Relaxed surfaces of Ti4N (Cmmm)

Miller indices refer to the conventional cell with roughly a = 7.0 Å, b = 7.0 Å, c = 3.0 Å. A slab's termination, or an adsorbate's site, needn't be the most stable one. Unless it was free, the lattice is the bulk crystal's, which may come from another functional.

A (201) slab (6 N and 24 Ti atoms), relaxed in r2SCAN:
30
Lattice="5.7669 0 0 1.6055 5.5389 0 0 0 26.5305" pbc="T T F"
N 4.507 3.386 7.435
Ti 6.128 4.604 7.519
Ti 5.719 1.787 7.663
Ti 3.309 4.995 7.663
Ti 2.852 2.143 7.844
Ti 4.579 3.44 9.673
Ti 4.159 0.561 9.789
Ti 1.696 3.838 9.789
N 2.919 2.193 9.866
Ti 1.256 0.944 10.057
Ti 2.969 2.231 11.907
N 1.318 0.99 12.128
Ti 5.837 2.623 12.144
Ti 4.144 4.876 12.144
Ti 7.036 5.286 12.333
Ti 1.392 1.046 14.197
Ti 4.284 1.456 14.387
Ti 2.591 3.709 14.387
N 7.11 5.342 14.403
Ti 5.459 4.101 14.623
Ti 7.172 5.388 16.473
Ti 2.664 0.232 16.742
Ti 0.965 2.494 16.742
N 5.509 4.139 16.664
Ti 3.849 2.892 16.858
Ti 5.576 4.189 18.686
Ti 5.12 1.337 18.867
Ti 2.709 4.545 18.867
Ti 2.3 1.728 19.011
N 3.921 2.946 19.095

A (130) slab (6 N and 24 Ti atoms), relaxed in r2SCAN:
30
Lattice="3.0178 0 0 0 11.0163 0 0 0 26.5538" pbc="T T F"
Ti 0 4.997 7.633
N 1.509 3.616 7.666
Ti 1.509 10.695 7.654
Ti 1.509 7.517 7.956
Ti 0 2.245 8.078
Ti 0 9.301 9.669
Ti 1.509 4.003 9.8
N 1.509 7.859 9.947
Ti 1.509 0.735 10.145
Ti 0 6.455 10.186
Ti 0 2.546 11.922
Ti 1.509 8.295 11.962
N 1.509 1.137 12.172
Ti 1.509 5.016 12.359
Ti 0 10.745 12.432
Ti 0 6.848 14.122
Ti 1.509 1.561 14.195
N 1.509 5.44 14.382
Ti 0 4.031 14.632
Ti 1.509 9.298 14.592
Ti 0 0.122 16.368
Ti 1.509 5.841 16.409
N 1.509 9.733 16.607
Ti 1.509 2.574 16.753
Ti 0 8.292 16.884
Ti 0 4.331 18.476
Ti 1.509 10.076 18.597
Ti 0 1.58 18.921
N 1.509 2.96 18.888
Ti 1.509 6.898 18.9

A (110) slab (3 N and 12 Ti atoms), relaxed in r2SCAN:
15
Lattice="3.0178 0 0 0 4.9143 0 0 0 27.4478" pbc="T T F"
Ti 1.509 1.348 7.094
Ti 0 3.716 7.903
N 1.509 2.536 8.695
Ti 0 1.362 9.55
Ti 1.509 3.86 10.308
Ti 1.509 1.101 12.128
Ti 0 3.579 12.857
N 1.509 2.442 13.724
Ti 0 1.305 14.591
Ti 1.509 3.783 15.32
Ti 1.509 1.023 17.14
Ti 0 3.521 17.897
N 1.509 2.347 18.753
Ti 0 1.167 19.545
Ti 1.509 3.536 20.354

A (021) slab (12 N and 48 Ti atoms), relaxed in r2SCAN:
60
Lattice="5.7669 0 0 -2.6613 11.1078 0 0 0 28.3523" pbc="T T F"
N 2.911 2.233 7.634
Ti -0.041 4.236 8.37
Ti 1.375 9.787 8.351
Ti 2.867 3.937 8.542
Ti 1.608 1.234 8.56
Ti 4.47 1.613 8.596
Ti 0.299 7.097 8.7
Ti -1.514 9.425 8.694
Ti 3.225 6.844 8.81
N 4.47 3.359 9.653
N 0.212 8.908 9.652
Ti 1.502 5.458 10.519
Ti 2.996 11.02 10.495
Ti 4.425 5.131 10.738
Ti 0.144 10.716 10.724
Ti 0.394 2.791 10.751
Ti 1.882 8.386 10.773
Ti 3.247 2.464 11.047
Ti -1.008 7.995 11.01
N 0.285 4.552 11.898
N 1.794 10.137 11.903
Ti 1.528 1.147 12.849
Ti 3.096 6.696 12.83
Ti 4.409 0.761 13.028
Ti 1.919 4.03 13.048
Ti 0.223 6.307 13.021
Ti 3.446 9.597 13.05
Ti 4.805 3.645 13.246
Ti 0.574 9.207 13.257
N 0.276 0.215 14.179
N 1.853 5.776 14.173
Ti 3.091 2.346 15.106
Ti -1.106 7.892 15.095
Ti 0.21 1.961 15.304
Ti 3.487 5.23 15.325
Ti 1.788 7.501 15.303
Ti -0.755 10.792 15.332
Ti 0.601 4.844 15.503
Ti 2.139 10.402 15.523
N 3.44 6.962 16.449
N 1.844 1.439 16.454
Ti 4.649 3.527 17.306
Ti 0.476 9.104 17.342
Ti 3.471 0.86 17.615
Ti 1.735 3.2 17.601
Ti -0.676 6.383 17.628
Ti 3.353 8.713 17.579
Ti 0.627 0.533 17.834
Ti 2.239 6.079 17.857
N 3.426 2.632 18.699
N -0.745 8.19 18.7
Ti 2.01 10.255 19.542
Ti 0.982 7.673 19.659
Ti -0.831 10.002 19.652
Ti 5.028 2.055 19.81
Ti 3.425 4.378 19.757
Ti 0.521 4.757 19.792
Ti 2.17 1.755 19.982
Ti 3.86 7.312 20.002
N -0.782 3.758 20.718

A (111) slab (6 N and 24 Ti atoms), relaxed in r2SCAN:
30
Lattice="4.9143 0 0 -0.0309 5.7668 0 0 0 29.0857" pbc="T T F"
Ti 3.975 2.286 7.596
Ti 3.321 5.258 7.658
N 2.409 1.252 8.056
Ti 0.884 0.129 8.849
Ti 1.584 3.005 8.885
Ti 3.973 3.965 9.928
Ti 3.402 1.094 10.019
N 2.455 2.842 10.716
Ti 0.96 1.656 11.443
Ti 1.494 4.58 11.409
Ti 3.401 2.766 12.539
Ti 3.938 5.67 12.541
N 2.441 4.455 13.25
Ti 1.517 0.377 13.987
Ti 0.958 3.247 14.003
Ti 3.956 1.49 15.083
Ti 3.397 4.36 15.099
N 2.473 0.283 15.835
Ti 1.513 1.972 16.547
Ti 0.946 4.834 16.545
Ti 3.954 3.082 17.643
Ti 3.42 0.158 17.677
N 2.46 1.895 18.369
Ti 1.512 3.643 19.067
Ti 0.941 0.773 19.158
Ti 3.33 1.732 20.2
Ti 4.03 4.609 20.236
N 2.505 3.485 21.03
Ti 1.563 5.246 21.428
Ti 0.939 2.451 21.49

A (311) slab (6 N and 24 Ti atoms), relaxed in r2SCAN with the first 12 atoms held:
30
Lattice="5.7669 0 0 2.5822 7.1018 0 0 0 24.6544" pbc="T T F"
Ti 5.822 1.993 10.187
Ti 6.715 6.965 10.909
Ti 3.831 6.648 11.24
N 5.479 5.407 11.437
Ti 7.127 4.167 11.635
Ti 4.243 3.849 11.966
Ti 2.554 1.72 12.688
Ti 5.436 1.402 13.019
N 1.317 0.162 13.217
Ti 5.548 6.024 13.415
Ti 2.664 5.706 13.746
Ti 6.741 3.577 14.468
Ti 3.958 3.441 7.458
N 2.905 1.74 7.783
Ti 1.208 2.861 7.797
Ti 4.59 0.654 8.176
Ti 1.77 0.149 8.447
Ti 2.53 5.084 9.107
Ti 5.351 4.778 9.504
N 7.051 3.558 9.668
Ti 2.983 2.34 9.905
Ti 3.813 3.229 14.75
N 5.512 2.012 14.987
Ti 1.445 0.792 15.15
Ti 4.266 0.485 15.547
Ti 5.026 5.42 16.208
Ti 2.206 4.916 16.479
Ti 5.589 2.708 16.857
N 3.891 3.83 16.871
Ti 2.839 2.129 17.196

A (100) slab (8 N and 32 Ti atoms), relaxed in r2SCAN with the first 16 atoms held:
40
Lattice="3.0178 0 0 0 13.8558 0 0 0 28.6433" pbc="T T F"
N 1.509 0 12.902
Ti 1.509 2.058 12.902
Ti 1.509 4.87 12.902
N 1.509 6.928 12.902
Ti 1.509 8.986 12.902
Ti 1.509 11.798 12.902
Ti 0 0 14.322
Ti 0 6.928 14.322
Ti 0 3.464 14.968
Ti 0 10.392 14.968
Ti 1.509 1.406 16.388
N 1.509 3.464 16.388
Ti 1.509 5.522 16.388
Ti 1.509 8.334 16.388
N 1.509 10.392 16.388
Ti 1.509 12.45 16.388
Ti 0 0 7.734
Ti 0 3.238 8.082
Ti 0 10.618 8.082
Ti 1.509 5.475 9.312
Ti 1.509 8.381 9.312
N 1.509 3.448 9.421
N 1.509 10.408 9.421
Ti 1.509 1.396 9.563
Ti 1.509 12.46 9.563
Ti 0 3.546 10.848
Ti 0 10.31 10.848
Ti 0 6.928 11.41
Ti 0 0 11.521
Ti 0 3.439 17.84
Ti 0 10.417 17.84
Ti 0 0 18.375
Ti 0 6.928 18.404
N 1.509 0 19.772
Ti 1.509 1.912 19.805
N 1.509 6.928 19.808
Ti 1.509 11.944 19.805
Ti 1.509 4.895 19.874
Ti 1.509 8.961 19.874
Ti 0 6.928 21.16

A (331) slab (8 N and 32 Ti atoms), relaxed in r2SCAN:
40
Lattice="4.9143 0 0 -0.0309 10.301 0 0 0 25.0972" pbc="T T F"
Ti 1.349 1.686 7.45
Ti 1.178 6.611 7.516
Ti 3.41 8.712 7.511
N 2.402 0.037 7.573
Ti 3.631 3.797 7.552
Ti 3.719 1 8.817
N 2.453 2.668 8.787
Ti 1.002 9.452 8.772
Ti 1.188 4.386 8.977
Ti 3.697 6.04 8.992
Ti 1.143 1.847 10.292
Ti 3.557 3.523 10.366
N 2.409 5.231 10.431
Ti 1.247 6.955 10.368
Ti 3.73 8.637 10.399
Ti 3.819 0.912 11.835
Ti 1.073 4.438 11.789
N 2.428 7.834 11.834
Ti 1.258 9.546 11.806
Ti 3.593 6.12 11.852
Ti 1.321 1.837 13.245
N 2.486 0.122 13.263
Ti 3.842 3.519 13.309
Ti 1.095 7.044 13.262
Ti 3.625 8.712 13.291
Ti 3.668 1.002 14.729
N 2.505 2.725 14.666
Ti 1.357 4.434 14.731
Ti 1.154 9.621 14.698
Ti 3.771 6.11 14.805
Ti 1.218 1.916 16.105
Ti 3.726 3.571 16.12
N 2.461 5.288 16.311
Ti 1.195 6.957 16.28
Ti 3.881 8.806 16.325
Ti 1.284 4.16 17.545
N 2.512 7.919 17.524
Ti 3.736 1.345 17.581
Ti 3.566 6.271 17.647
Ti 1.474 9.546 17.586

A (310) slab (12 N and 48 Ti atoms), relaxed in r2SCAN with the first 22 atoms held:
60
Lattice="6.0355 0 0 0 10.9609 0 0 0 27.9194" pbc="T T F"
N 1.509 3.284 11.756
N 4.527 3.284 11.756
Ti 1.509 5.235 12.411
Ti 4.527 5.235 12.411
Ti 0 10.304 12.613
Ti 3.018 10.304 12.613
Ti 0 2.833 13.103
Ti 3.018 2.833 13.103
Ti 1.509 7.901 13.305
Ti 4.527 7.901 13.305
N 1.509 9.852 13.96
N 4.527 9.852 13.96
Ti 1.509 0.842 14.614
Ti 4.527 0.842 14.614
Ti 0 5.911 14.817
Ti 3.018 5.911 14.817
Ti 0 9.401 15.306
Ti 3.018 9.401 15.306
Ti 1.509 3.509 15.508
Ti 4.527 3.509 15.508
N 1.509 5.46 16.163
N 4.527 5.46 16.163
N 4.527 1.109 7.713
Ti 4.527 2.912 8.051
Ti 1.509 2.765 8.307
Ti 0.007 8.185 8.322
Ti 3.011 8.185 8.322
Ti 3.029 0.339 8.642
Ti 6.024 0.339 8.642
Ti 1.509 5.71 8.802
Ti 4.527 5.761 8.828
N 1.509 7.609 9.55
N 4.527 7.648 9.557
Ti 1.509 9.522 10.308
Ti 4.527 9.579 10.277
Ti 0.008 3.815 10.396
Ti 3.01 3.815 10.396
Ti 0 7.114 10.884
Ti 3.018 7.114 10.884
Ti 1.509 1.349 11.006
Ti 4.527 1.356 11.047
Ti 1.509 7.388 16.873
Ti 4.527 7.395 16.913
Ti 0 1.63 17.035
Ti 3.018 1.63 17.035
Ti 3.026 4.929 17.523
Ti 6.028 4.929 17.523
Ti 1.509 10.125 17.642
Ti 4.527 10.183 17.611
N 1.509 1.096 18.362
N 4.527 1.134 18.37
Ti 1.509 2.983 19.091
Ti 4.527 3.034 19.117
Ti 0.011 8.405 19.277
Ti 3.007 8.405 19.277
Ti 3.025 0.559 19.598
Ti 6.028 0.559 19.598
Ti 4.527 5.979 19.613
Ti 1.509 5.832 19.868
N 1.509 7.635 20.207

A (021) slab (6 N and 24 Ti atoms), relaxed in r2SCAN with the first 10 atoms held:
30
Lattice="5.7669 0 0 -1.5528 5.5539 0 0 0 27.4287" pbc="T T F"
Ti 0.081 4.314 11.901
Ti 1.249 1.646 12.115
Ti 2.965 3.908 12.115
Ti 4.133 1.24 12.329
N 1.317 3.376 13.253
Ti -1.498 5.512 14.176
Ti -0.33 2.844 14.39
Ti 1.386 5.106 14.39
Ti 2.554 2.438 14.604
N -0.262 4.574 15.528
Ti 3.318 1.858 7.417
Ti 0.4 1.538 7.724
Ti 2.841 4.755 7.724
Ti -0.061 4.422 7.859
N 4.488 0.97 8.728
Ti 1.698 3.087 9.585
Ti 2.815 0.434 9.833
Ti 4.554 2.726 9.833
Ti 5.717 0.038 10.061
N 2.897 2.178 10.983
Ti 4.281 1.127 16.369
Ti 1.425 0.764 16.694
Ti 3.862 3.976 16.694
Ti 0.937 3.665 16.912
N 5.478 0.219 17.776
Ti -0.257 1.974 18.815
Ti 2.244 5.27 18.815
Ti 2.649 2.366 18.865
Ti -0.632 4.856 19.062
N 3.954 1.375 19.788

A (101) slab (16 N and 64 Ti atoms), relaxed in r2SCAN:
80
Lattice="6.9279 0 0 0 15.1935 0 0 0 25.7778" pbc="T T F"
N 3.464 14.839 7.324
Ti 1.574 14.56 7.456
Ti 5.354 14.56 7.456
Ti 0 1.827 8.067
Ti 0 9.274 8.202
Ti 3.464 1.391 8.285
Ti 3.464 9.004 8.3
N 0 3.811 8.588
N 0 11.195 8.689
Ti 1.997 3.777 8.814
Ti 4.931 3.777 8.814
Ti 2.005 11.282 8.763
Ti 4.922 11.282 8.763
Ti 3.464 13.857 9.299
Ti 3.464 6.246 9.424
Ti 0 13.187 9.493
Ti 0 5.715 9.586
Ti 1.413 0.576 10.053
N 3.464 0.582 10.137
Ti 5.515 0.576 10.053
N 3.464 8.168 10.095
Ti 1.409 8.208 10.198
Ti 5.519 8.208 10.198
Ti 0 3.065 10.699
Ti 0 10.664 10.772
Ti 3.464 2.521 10.947
Ti 3.464 10.091 10.989
Ti 2.051 4.982 11.424
Ti 4.877 4.982 11.424
N 0 4.998 11.495
N 0 12.584 11.496
Ti 2.051 12.58 11.508
Ti 4.876 12.58 11.508
Ti 3.464 7.462 12.09
Ti 3.464 15.076 12.053
Ti 0 14.491 12.3
Ti 0 6.903 12.354
Ti 1.407 1.814 12.885
N 3.464 1.801 12.863
Ti 5.521 1.814 12.885
Ti 1.407 9.379 12.893
N 3.464 9.392 12.915
Ti 5.521 9.379 12.893
Ti 0 4.29 13.424
Ti 0 11.896 13.478
Ti 3.464 3.731 13.688
Ti 3.464 11.31 13.724
N 0 6.195 14.283
N 0 13.803 14.281
Ti 2.051 13.807 14.27
Ti 4.876 13.807 14.27
Ti 2.051 6.212 14.353
Ti 4.877 6.212 14.353
Ti 3.464 1.102 14.788
Ti 3.464 8.672 14.831
Ti 0 0.529 15.006
Ti 0 8.128 15.079
Ti 1.409 2.985 15.58
Ti 5.519 2.985 15.58
N 3.464 10.611 15.641
N 3.464 3.025 15.683
Ti 1.413 10.617 15.725
Ti 5.515 10.617 15.725
Ti 0 5.478 16.191
Ti 0 13.2 16.285
Ti 3.464 4.947 16.353
Ti 3.464 12.529 16.479
Ti 1.997 7.416 16.964
Ti 4.931 7.416 16.964
Ti 2.005 15.104 17.015
Ti 4.922 15.104 17.015
N 0 15.192 17.088
N 0 7.382 17.19
Ti 3.464 2.189 17.478
Ti 3.464 9.802 17.493
Ti 0 1.919 17.576
Ti 0 9.366 17.711
Ti 1.574 11.826 18.322
Ti 5.354 11.826 18.322
N 3.464 11.547 18.454

A (100) slab (4 N and 16 Ti atoms), relaxed in r2SCAN with the first 10 atoms held:
20
Lattice="3.0178 0 0 0 6.9279 0 0 0 27.2233" pbc="T T F"
Ti 0 3.464 10.836
Ti 0 0 11.482
N 1.509 0 12.902
Ti 1.509 2.058 12.902
Ti 1.509 4.87 12.902
Ti 0 0 14.322
Ti 0 3.464 14.968
Ti 1.509 1.406 16.388
N 1.509 3.464 16.388
Ti 1.509 5.522 16.388
Ti 0 0 7.601
Ti 0 3.464 8.05
Ti 1.509 1.394 9.438
N 1.509 3.464 9.382
Ti 1.509 5.533 9.438
Ti 0 3.464 17.842
Ti 0 0 18.395
N 1.509 0 19.787
Ti 1.509 1.924 19.805
Ti 1.509 5.003 19.805
